Relaxed structures from a DFT study of Zn on Pt's site at the 1/2⟨110⟩ 60° dislocation in Pt (Fm-3m)

They can include metastable forms and reference structures, such as a clean host or a free molecule. Learned potentials proposed many of the starting structures, and made any amorphous part.

The defect in the dipole's cell (Pt629Zn), relaxed in PBEsol with the first 429 atoms held:
630
Lattice="42.2779 0 -0.6929 1.1936 27.1104 0.6847 0 0 8.3149" pbc="T T T"
Pt 24.826 0.915 -0.37
Pt 19.886 1.14 -0.294
Pt 26.504 3.087 -0.287
Pt 14.929 1.365 -0.198
Pt 28.166 5.28 -0.194
Pt 23.306 5.441 -0.23
Pt 25.012 7.633 -0.173
Pt 39.349 7.726 -0.17
Pt 31.406 2.979 -0.138
Pt 41.211 3.319 -0.053
Pt 33.006 5.25 -0.098
Pt 37.839 5.403 -0.083
Pt 29.799 7.508 -0.136
Pt 34.577 7.553 -0.115
Pt 26.667 9.852 -0.117
Pt 36.293 3.096 -0.031
Pt 23.578 12.271 -0.046
Pt 20.491 14.74 0.061
Pt 22.11 16.962 0.119
Pt 6.497 8.136 0.16
Pt 23.827 19.183 0.162
Pt 19.104 19.406 0.208
Pt 20.867 21.591 0.25
Pt 3.283 10.302 0.276
Pt 22.611 23.738 0.27
Pt 24.325 25.874 0.278
Pt 1.832 7.935 0.397
Pt 19.376 26.111 0.375
Pt 3.902 3.552 0.641
Pt 0.425 5.613 0.55
Pt 2.385 1.282 0.67
Pt 5.384 5.79 0.67
Pt 7.409 1.505 0.841
Pt 27.291 0.828 1.023
Pt 22.359 1.022 1.047
Pt 17.409 1.259 1.143
Pt 24.053 3.176 1.091
Pt 12.444 1.446 1.191
Pt 28.954 3.017 1.151
Pt 19.124 3.394 1.151
Pt 9.064 3.68 1.159
Pt 30.59 5.237 1.244
Pt 25.738 5.352 1.16
Pt 20.866 5.542 1.173
Pt 15.929 5.752 1.247
Pt 27.405 7.556 1.227
Pt 22.625 7.728 1.214
Pt 41.734 7.829 1.162
Pt 33.849 3.011 1.324
Pt 14.135 3.605 1.255
Pt 35.419 5.313 1.308
Pt 40.266 5.507 1.277
Pt 10.762 5.854 1.346
Pt 32.19 7.507 1.269
Pt 36.963 7.631 1.253
Pt 17.899 7.949 1.26
Pt 13.284 8.148 1.343
Pt 29.034 9.793 1.27
Pt 24.306 9.941 1.27
Pt 19.616 10.17 1.302
Pt 25.925 12.167 1.324
Pt 42.171 1.156 1.377
Pt 38.747 3.204 1.353
Pt 8.763 8.133 1.436
Pt 14.958 10.408 1.369
Pt 21.236 12.392 1.36
Pt 16.558 12.638 1.411
Pt 22.828 14.614 1.423
Pt 2.049 26.11 1.411
Pt 7.009 26.345 1.436
Pt 10.299 10.499 1.458
Pt 11.866 12.784 1.473
Pt 18.149 14.861 1.467
Pt 13.451 15.044 1.499
Pt 8.742 15.061 1.545
Pt 19.773 17.083 1.526
Pt 15.062 17.283 1.539
Pt 10.327 17.362 1.539
Pt 7.154 19.589 1.536
Pt 3.893 21.74 1.505
Pt 8.726 21.892 1.52
Pt 5.439 24.047 1.453
Pt 5.625 10.413 1.583
Pt 7.17 12.741 1.56
Pt 4.032 14.919 1.631
Pt 5.595 17.263 1.58
Pt 21.477 19.298 1.577
Pt 16.719 19.502 1.596
Pt 11.931 19.631 1.558
Pt 23.322 21.483 1.603
Pt 13.566 21.857 1.617
Pt 25.098 23.625 1.606
Pt 10.327 24.161 1.561
Pt 4.186 8.041 1.68
Pt 0.937 10.184 1.742
Pt 2.468 12.557 1.679
Pt 18.426 21.693 1.653
Pt 20.14 23.853 1.695
Pt 15.229 24.049 1.711
Pt 21.849 25.993 1.715
Pt 11.971 26.372 1.709
Pt 16.908 26.219 1.792
Pt 2.878 5.714 1.933
Pt 1.406 3.435 2.005
Pt 4.893 1.414 2.082
Pt 6.46 3.672 2.175
Pt 24.826 0.915 2.402
Pt 19.886 1.14 2.478
Pt 9.943 1.492 2.474
Pt 26.504 3.087 2.484
Pt 21.594 3.28 2.498
Pt 23.306 5.441 2.541
Pt 14.929 1.365 2.573
Pt 31.406 2.979 2.634
Pt 16.637 3.508 2.587
Pt 28.166 5.28 2.577
Pt 18.411 5.65 2.59
Pt 8.079 5.824 2.644
Pt 29.799 7.508 2.636
Pt 25.012 7.633 2.599
Pt 39.349 7.726 2.602
Pt 20.252 7.835 2.617
Pt 36.293 3.096 2.741
Pt 41.211 3.319 2.719
Pt 11.615 3.668 2.662
Pt 33.006 5.25 2.674
Pt 37.839 5.403 2.688
Pt 13.394 5.828 2.683
Pt 34.577 7.553 2.657
Pt 15.576 8.061 2.684
Pt 26.667 9.852 2.654
Pt 21.955 10.049 2.667
Pt 17.285 10.295 2.717
Pt 23.578 12.271 2.726
Pt 11.017 8.177 2.773
Pt 12.629 10.482 2.798
Pt 18.898 12.518 2.77
Pt 14.214 12.732 2.826
Pt 20.491 14.74 2.833
Pt 2.986 23.939 2.84
Pt 4.534 26.236 2.789
Pt 6.497 8.136 2.932
Pt 7.97 10.47 2.898
Pt 9.519 12.784 2.899
Pt 15.803 14.967 2.87
Pt 11.096 15.078 2.904
Pt 22.11 16.962 2.891
Pt 17.423 17.193 2.923
Pt 7.96 17.331 2.938
Pt 12.695 17.344 2.923
Pt 23.827 19.183 2.934
Pt 4.767 19.512 2.939
Pt 9.541 19.634 2.925
Pt 6.312 21.83 2.886
Pt 11.142 21.902 2.95
Pt 7.883 24.131 2.87
Pt 9.486 26.403 2.935
Pt 3.283 10.302 3.048
Pt 4.817 12.664 3.001
Pt 6.387 15.004 2.968
Pt 19.104 19.406 2.98
Pt 14.325 19.58 2.967
Pt 20.867 21.591 3.021
Pt 15.994 21.783 3.035
Pt 22.611 23.738 3.042
Pt 12.779 24.121 3.044
Pt 24.325 25.874 3.05
Pt 17.681 23.958 3.103
Pt 19.376 26.111 3.147
Pt 1.832 7.935 3.169
Pt 14.443 26.308 3.173
Pt 0.425 5.613 3.322
Pt 2.385 1.282 3.441
Pt 3.902 3.552 3.412
Pt 5.385 5.79 3.442
Pt 7.409 1.505 3.613
Pt 27.291 0.828 3.794
Pt 22.359 1.022 3.818
Pt 17.409 1.259 3.915
Pt 28.954 3.017 3.923
Pt 24.053 3.176 3.863
Pt 19.124 3.394 3.923
Pt 9.064 3.68 3.931
Pt 25.738 5.352 3.931
Pt 20.866 5.543 3.944
Pt 41.734 7.829 3.933
Pt 12.444 1.446 3.963
Pt 14.135 3.605 4.027
Pt 30.59 5.237 4.016
Pt 40.266 5.507 4.048
Pt 15.929 5.752 4.018
Pt 32.19 7.507 4.04
Pt 27.405 7.556 3.998
Pt 36.963 7.631 4.025
Pt 22.625 7.728 3.986
Pt 17.9 7.949 4.032
Pt 29.034 9.793 4.042
Pt 24.306 9.941 4.042
Pt 42.171 1.156 4.149
Pt 33.849 3.011 4.096
Pt 38.747 3.204 4.125
Pt 35.419 5.313 4.079
Pt 10.763 5.854 4.118
Pt 13.284 8.148 4.114
Pt 19.616 10.17 4.074
Pt 14.958 10.408 4.14
Pt 25.925 12.167 4.095
Pt 21.236 12.392 4.132
Pt 8.763 8.133 4.208
Pt 10.299 10.499 4.23
Pt 16.558 12.638 4.183
Pt 11.866 12.784 4.245
Pt 22.828 14.614 4.195
Pt 18.149 14.861 4.239
Pt 5.439 24.047 4.225
Pt 2.049 26.11 4.182
Pt 7.009 26.345 4.208
Pt 7.17 12.741 4.331
Pt 13.451 15.044 4.271
Pt 8.742 15.061 4.316
Pt 19.773 17.083 4.298
Pt 15.062 17.283 4.311
Pt 10.327 17.362 4.311
Pt 21.477 19.298 4.349
Pt 7.153 19.589 4.308
Pt 11.931 19.631 4.33
Pt 3.893 21.74 4.277
Pt 8.726 21.892 4.292
Pt 10.327 24.161 4.332
Pt 5.625 10.413 4.355
Pt 2.468 12.557 4.45
Pt 4.032 14.919 4.403
Pt 5.595 17.263 4.352
Pt 16.719 19.502 4.367
Pt 23.322 21.483 4.375
Pt 18.426 21.693 4.425
Pt 13.566 21.857 4.389
Pt 25.097 23.625 4.377
Pt 4.186 8.041 4.452
Pt 0.937 10.184 4.514
Pt 20.14 23.853 4.467
Pt 15.229 24.049 4.482
Pt 21.849 25.992 4.487
Pt 11.971 26.372 4.48
Pt 16.908 26.219 4.564
Pt 2.878 5.714 4.705
Pt 1.406 3.435 4.777
Pt 4.894 1.414 4.854
Pt 6.46 3.672 4.947
Pt 24.826 0.915 5.174
Pt 19.886 1.14 5.25
Pt 9.943 1.492 5.246
Pt 14.929 1.365 5.345
Pt 26.504 3.087 5.256
Pt 21.594 3.28 5.27
Pt 28.166 5.28 5.349
Pt 23.306 5.441 5.313
Pt 31.406 2.979 5.406
Pt 16.638 3.508 5.359
Pt 11.615 3.668 5.433
Pt 33.006 5.25 5.445
Pt 18.412 5.65 5.362
Pt 8.079 5.824 5.416
Pt 29.799 7.508 5.408
Pt 25.012 7.633 5.37
Pt 34.577 7.553 5.428
Pt 39.349 7.726 5.373
Pt 20.252 7.835 5.389
Pt 26.667 9.852 5.426
Pt 21.955 10.049 5.439
Pt 36.293 3.096 5.513
Pt 41.211 3.319 5.491
Pt 37.839 5.403 5.46
Pt 13.394 5.828 5.455
Pt 15.576 8.061 5.456
Pt 11.017 8.177 5.545
Pt 17.285 10.295 5.489
Pt 23.578 12.271 5.498
Pt 18.898 12.518 5.542
Pt 12.629 10.482 5.569
Pt 14.214 12.732 5.597
Pt 20.491 14.74 5.604
Pt 15.803 14.967 5.641
Pt 2.986 23.939 5.612
Pt 7.883 24.131 5.642
Pt 4.534 26.236 5.56
Pt 6.497 8.136 5.703
Pt 7.97 10.47 5.67
Pt 9.519 12.784 5.67
Pt 6.387 15.004 5.739
Pt 11.096 15.078 5.675
Pt 22.11 16.962 5.663
Pt 17.423 17.193 5.695
Pt 7.96 17.331 5.71
Pt 12.695 17.344 5.695
Pt 23.827 19.183 5.705
Pt 4.767 19.512 5.711
Pt 9.541 19.634 5.697
Pt 14.325 19.58 5.739
Pt 6.312 21.83 5.658
Pt 11.142 21.902 5.722
Pt 9.486 26.403 5.706
Pt 3.283 10.302 5.819
Pt 4.817 12.664 5.772
Pt 19.104 19.406 5.751
Pt 20.867 21.591 5.793
Pt 15.994 21.783 5.807
Pt 22.61 23.738 5.813
Pt 12.779 24.121 5.815
Pt 24.325 25.874 5.822
Pt 1.832 7.935 5.94
Pt 17.68 23.958 5.875
Pt 19.376 26.111 5.919
Pt 14.443 26.308 5.944
Pt 0.425 5.613 6.093
Pt 2.385 1.282 6.213
Pt 3.902 3.552 6.184
Pt 5.385 5.79 6.213
Pt 7.409 1.505 6.384
Pt 27.291 0.828 6.566
Pt 22.359 1.022 6.59
Pt 24.053 3.176 6.634
Pt 17.409 1.259 6.687
Pt 12.444 1.446 6.735
Pt 28.954 3.017 6.695
Pt 19.124 3.394 6.695
Pt 9.064 3.68 6.702
Pt 25.738 5.352 6.703
Pt 20.866 5.543 6.716
Pt 41.734 7.829 6.705
Pt 14.135 3.605 6.798
Pt 30.59 5.237 6.788
Pt 40.266 5.507 6.82
Pt 15.929 5.752 6.79
Pt 32.19 7.507 6.812
Pt 27.405 7.556 6.77
Pt 36.963 7.631 6.797
Pt 22.625 7.728 6.758
Pt 17.9 7.949 6.803
Pt 29.034 9.793 6.814
Pt 24.306 9.941 6.814
Pt 19.616 10.17 6.846
Pt 42.171 1.156 6.921
Pt 33.849 3.011 6.867
Pt 38.747 3.204 6.897
Pt 35.419 5.313 6.851
Pt 10.762 5.854 6.889
Pt 13.284 8.148 6.886
Pt 14.958 10.408 6.912
Pt 25.925 12.167 6.867
Pt 21.236 12.392 6.904
Pt 8.763 8.133 6.98
Pt 10.299 10.499 7.002
Pt 16.558 12.638 6.954
Pt 11.866 12.784 7.017
Pt 22.828 14.614 6.966
Pt 18.149 14.861 7.011
Pt 13.451 15.044 7.042
Pt 3.893 21.74 7.048
Pt 5.439 24.047 6.996
Pt 2.049 26.11 6.954
Pt 7.009 26.345 6.979
Pt 5.625 10.413 7.126
Pt 7.17 12.741 7.103
Pt 8.742 15.061 7.088
Pt 19.773 17.083 7.07
Pt 5.595 17.263 7.123
Pt 15.062 17.283 7.083
Pt 10.327 17.362 7.083
Pt 21.477 19.298 7.12
Pt 16.719 19.502 7.139
Pt 7.153 19.589 7.08
Pt 11.931 19.631 7.101
Pt 23.322 21.483 7.147
Pt 8.726 21.892 7.063
Pt 25.097 23.625 7.149
Pt 10.327 24.161 7.104
Pt 4.186 8.041 7.224
Pt 2.468 12.557 7.222
Pt 4.032 14.919 7.174
Pt 18.426 21.693 7.196
Pt 13.566 21.857 7.16
Pt 20.14 23.853 7.239
Pt 0.937 10.184 7.286
Pt 15.229 24.049 7.254
Pt 21.849 25.992 7.259
Pt 16.908 26.219 7.336
Pt 11.971 26.372 7.252
Pt 1.406 3.435 7.549
Pt 2.878 5.714 7.477
Pt 4.893 1.414 7.625
Pt 6.46 3.672 7.718
Pt 9.943 1.492 8.018
Pt 21.594 3.28 8.042
Pt 16.637 3.508 8.131
Pt 18.411 5.65 8.134
Pt 11.615 3.668 8.205
Pt 8.079 5.824 8.187
Pt 13.393 5.828 8.227
Pt 20.252 7.835 8.16
Pt 15.576 8.061 8.227
Pt 21.955 10.049 8.211
Pt 11.017 8.177 8.317
Pt 17.285 10.295 8.261
Pt 12.629 10.482 8.341
Pt 18.898 12.518 8.314
Pt 4.533 26.236 8.332
Pt 7.97 10.47 8.442
Pt 14.214 12.732 8.369
Pt 9.519 12.784 8.442
Pt 15.803 14.967 8.413
Pt 11.096 15.078 8.447
Pt 6.312 21.83 8.429
Pt 2.986 23.939 8.384
Pt 7.883 24.131 8.414
Pt 4.817 12.664 8.544
Pt 6.387 15.004 8.511
Pt 17.423 17.193 8.467
Pt 7.96 17.331 8.482
Pt 12.695 17.344 8.467
Pt 4.767 19.512 8.483
Pt 9.541 19.634 8.468
Pt 14.325 19.58 8.511
Pt 11.142 21.902 8.493
Pt 9.485 26.403 8.478
Pt 15.994 21.783 8.578
Pt 17.68 23.958 8.647
Pt 12.779 24.121 8.587
Pt 14.443 26.308 8.716
Pt 29.763 0.767 -0.287
Pt 40.86 10.075 -0.264
Pt 42.398 12.444 -0.335
Pt 39.257 14.593 -0.259
Pt 36.134 9.883 -0.159
Pt 37.696 12.23 -0.212
Pt 31.403 9.777 -0.117
Pt 28.277 12.093 -0.076
Pt 32.988 12.083 -0.121
Pt 34.558 14.421 -0.139
Pt 34.724 0.795 -0.018
Pt 39.683 1.031 0.011
Pt 29.862 14.353 -0.049
Pt 25.169 14.497 0.011
Pt 31.434 16.641 -0.035
Pt 32.979 19.005 -0.004
Pt 26.77 16.728 0.055
Pt 28.449 18.987 0.081
Pt 30.972 21.278 0.086
Pt 25.807 21.381 0.177
Pt 27.602 23.53 0.171
Pt 29.292 25.691 0.235
Pt 32.668 23.463 0.265
Pt 34.322 25.635 0.57
Pt 36.316 21.35 0.715
Pt 39.343 25.858 0.748
Pt 37.82 23.584 0.772
Pt 42.795 23.823 0.778
Pt 41.298 21.529 0.862
Pt 39.889 19.208 1.006
Pt 40.048 12.331 1.114
Pt 41.606 14.704 1.06
Pt 38.433 16.852 1.133
Pt 38.498 9.969 1.181
Pt 35.342 12.142 1.225
Pt 36.912 14.473 1.196
Pt 35.236 18.993 1.234
Pt 32.248 0.739 1.256
Pt 33.77 9.813 1.256
Pt 30.633 12.061 1.29
Pt 32.211 14.359 1.296
Pt 33.758 16.676 1.298
Pt 37.2 0.906 1.403
Pt 27.514 14.404 1.369
Pt 29.099 16.655 1.398
Pt 30.707 18.958 1.44
Pt 24.441 16.839 1.477
Pt 26.158 19.073 1.515
Pt 28.346 21.307 1.514
Pt 33.649 21.304 1.54
Pt 30.121 23.469 1.539
Pt 2.379 19.419 1.586
Pt 26.806 25.77 1.622
Pt 0.868 17.071 1.679
Pt 31.792 25.65 1.72
Pt 35.267 23.469 1.999
Pt 36.84 25.727 2.104
Pt 41.837 25.985 2.122
Pt 38.844 21.421 2.245
Pt 40.319 23.703 2.183
Pt 42.274 19.316 2.326
Pt 42.398 12.442 2.437
Pt 40.787 16.959 2.44
Pt 29.762 0.767 2.485
Pt 40.859 10.074 2.507
Pt 39.259 14.587 2.51
Pt 37.533 19.098 2.496
Pt 36.133 9.877 2.614
Pt 37.699 12.212 2.562
Pt 34.559 14.404 2.635
Pt 36.101 16.73 2.611
Pt 31.403 9.779 2.655
Pt 28.278 12.093 2.695
Pt 32.987 12.084 2.65
Pt 29.863 14.354 2.723
Pt 31.427 16.641 2.74
Pt 34.725 0.796 2.754
Pt 39.684 1.031 2.783
Pt 25.169 14.496 2.783
Pt 26.769 16.727 2.827
Pt 32.987 18.998 2.763
Pt 28.45 18.99 2.863
Pt 30.984 21.283 2.856
Pt 25.808 21.382 2.948
Pt 1.463 21.64 2.911
Pt 27.602 23.53 2.943
Pt 3.23 17.174 3.008
Pt 32.675 23.461 3.032
Pt 29.291 25.691 3.006
Pt 1.678 14.815 3.075
Pt 34.327 25.637 3.343
Pt 36.334 21.341 3.487
Pt 37.826 23.584 3.544
Pt 39.346 25.858 3.521
Pt 41.302 21.53 3.636
Pt 42.795 23.823 3.551
Pt 41.606 14.703 3.831
Pt 39.903 19.208 3.774
Pt 40.049 12.329 3.887
Pt 38.44 16.841 3.911
Pt 32.25 0.738 4.028
Pt 33.77 9.813 4.028
Pt 38.498 9.968 3.955
Pt 35.341 12.141 3.999
Pt 36.912 14.471 3.959
Pt 30.633 12.061 4.063
Pt 27.514 14.404 4.141
Pt 32.211 14.361 4.07
Pt 33.757 16.682 4.072
Pt 35.236 19.003 4.069
Pt 37.198 0.906 4.174
Pt 29.101 16.656 4.173
Pt 24.442 16.838 4.249
Pt 30.729 18.961 4.202
Pt 26.156 19.072 4.283
Pt 28.347 21.31 4.289
Pt 33.65 21.307 4.311
Pt 30.125 23.472 4.31
Pt 2.378 19.419 4.356
Pt 26.805 25.77 4.394
Pt 0.867 17.071 4.451
Pt 31.792 25.653 4.489
Pt 35.274 23.461 4.774
Pt 36.84 25.724 4.876
Pt 41.838 25.985 4.894
Pt 38.828 21.417 5.019
Pt 40.314 23.7 4.956
Pt 42.272 19.316 5.102
Pt 42.398 12.443 5.208
Pt 40.789 16.963 5.214
Pt 29.763 0.768 5.257
Pt 40.86 10.074 5.28
Pt 37.696 12.228 5.336
Pt 39.258 14.589 5.283
Pt 37.539 19.093 5.27
Pt 31.403 9.777 5.426
Pt 36.134 9.883 5.386
Pt 32.988 12.084 5.422
Pt 34.559 14.42 5.408
Pt 36.096 16.759 5.388
Pt 34.725 0.795 5.526
Pt 28.277 12.093 5.466
Pt 29.862 14.353 5.494
Pt 31.44 16.644 5.514
Pt 39.68 1.028 5.554
Pt 25.17 14.497 5.554
Pt 26.771 16.728 5.599
Pt 28.45 18.989 5.63
Pt 33.021 19.012 5.572
Pt 30.97 21.282 5.627
Pt 25.807 21.382 5.72
Pt 1.463 21.638 5.684
Pt 27.602 23.531 5.714
Pt 1.678 14.815 5.847
Pt 3.229 17.174 5.779
Pt 32.673 23.468 5.798
Pt 29.292 25.691 5.778
Pt 34.327 25.635 6.115
Pt 36.277 21.302 6.255
Pt 37.819 23.58 6.32
Pt 42.794 23.822 6.322
Pt 39.343 25.856 6.292
Pt 41.293 21.528 6.405
Pt 41.605 14.705 6.603
Pt 39.885 19.209 6.555
Pt 38.498 9.973 6.726
Pt 40.049 12.332 6.659
Pt 36.908 14.5 6.734
Pt 38.442 16.849 6.684
Pt 32.249 0.738 6.799
Pt 33.77 9.814 6.799
Pt 30.631 12.057 6.834
Pt 35.341 12.152 6.77
Pt 32.206 14.35 6.84
Pt 33.77 16.701 6.843
Zn 35.235 18.999 6.823
Pt 37.197 0.905 6.947
Pt 27.514 14.405 6.912
Pt 29.104 16.656 6.942
Pt 24.442 16.839 7.02
Pt 30.728 18.957 6.967
Pt 26.153 19.073 7.056
Pt 2.379 19.419 7.129
Pt 28.344 21.309 7.059
Pt 33.592 21.297 7.076
Pt 30.123 23.471 7.082
Pt 0.868 17.071 7.223
Pt 26.806 25.769 7.166
Pt 31.791 25.65 7.262
Pt 35.256 23.451 7.538
Pt 36.832 25.721 7.648
Pt 40.316 23.702 7.727
Pt 41.837 25.985 7.665
Pt 38.829 21.423 7.788
Pt 42.27 19.317 7.87
Pt 40.79 16.964 7.987
Pt 37.49 19.115 8.003
Pt 36.096 16.756 8.142
Pt 1.461 21.638 8.454
Pt 1.678 14.815 8.618
Pt 3.23 17.174 8.551
